Tetragonal Sc3O4At from first principles

This crystal was derived from La3O4At (P4/mmm; itself a constructed crystal) by replacing La by Sc.

How was it computed?
VASP relaxed the cell in HSE06, with PBE PAW potentials (O, Sc_sv, At), a 520 eV cutoff, Gaussian smearing of 0.02 eV, 25% exact exchange screened at 0.2 1/Å, and energies, forces and stresses corrected to twice the k-points along each axis by r2SCAN's change. A copy was also relaxed with r2SCAN (VASP).

Computing times, on virtual CPUs of a shared Intel Xeon server
Method | k-points | One run
HSE06 (VASP) | 3×3×2 | 4.4 min on 4 CPUs
r2SCAN (VASP) | 6×6×3 | 2.8 min on 1 CPU
One run is the wall time to compute the 8-atom cell from scratch, at fixed geometry with those k-points, plus any analysis of its bands, orbitals and charges, which differs between methods. Semilocal runs correct the energies, forces and stresses of HSE06 (VASP) for a coarse k-mesh, and a single run's time leaves them out.

Spin-orbit coupling splits the 6p bands of At by 2 eV or more, so the gaps, masses and densities of states of a method without it are rough. Optical values are for the mean permittivity over polarisations, from direct transitions, broadened by 0.1 eV or more, and lack excitons, local fields and phonons. They have a k-mesh of their own (12×12×6), which can leave them a few per cent off. For HSE06 they come from its own bands, often on a coarser mesh. The onset of absorption is not the band gap. In tests on known crystals, it was typically 23% too low in PBEsol and 8% too low in r2SCAN, but 9% too high with the hybrid HSE06. The HSE06 k-mesh is coarse, which can put its gap about 0.1 eV off.

Where are the atoms?
The crystal is tetragonal (P4/mmm). Its primitive cell in JSON:
{"lattice_angstrom": [[3.7368, 0.0, 0.0], [0.0, 3.7368, 0.0], [0.0, 0.0, 8.966]], "species": ["O", "O", "O", "O", "Sc", "Sc", "Sc", "At"], "fractional": [[0.0, 0.5, 0.1434], [0.0, 0.5, 0.8566], [0.5, 0.0, 0.1434], [0.5, 0.0, 0.8566], [0.0, 0.0, 0.0], [0.5, 0.5, 0.2291], [0.5, 0.5, 0.7709], [0.0, 0.0, 0.5]]}

What does the calculation predict?
Method | Band gap (eV) | Formation energy (eV/atom) | Volume per atom (Å³) | Onset of strong absorption (10 per μm), in eV
HSE06 | 1.88 | −3.200 | 15.65 | 3.66
r2SCAN | 1.49 | −3.269 | 15.67 | 3.07

In HSE06 the gap is indirect. PBEsol in the program VASP disagrees on the band gap, giving 1.01 eV.

What is known of its stability?
At 0 K, the machine-learned potential PET-MAD-S 1.6 finds it unstable, with imaginary vibration in a supercell of 32 atoms (down to 51i cm⁻¹).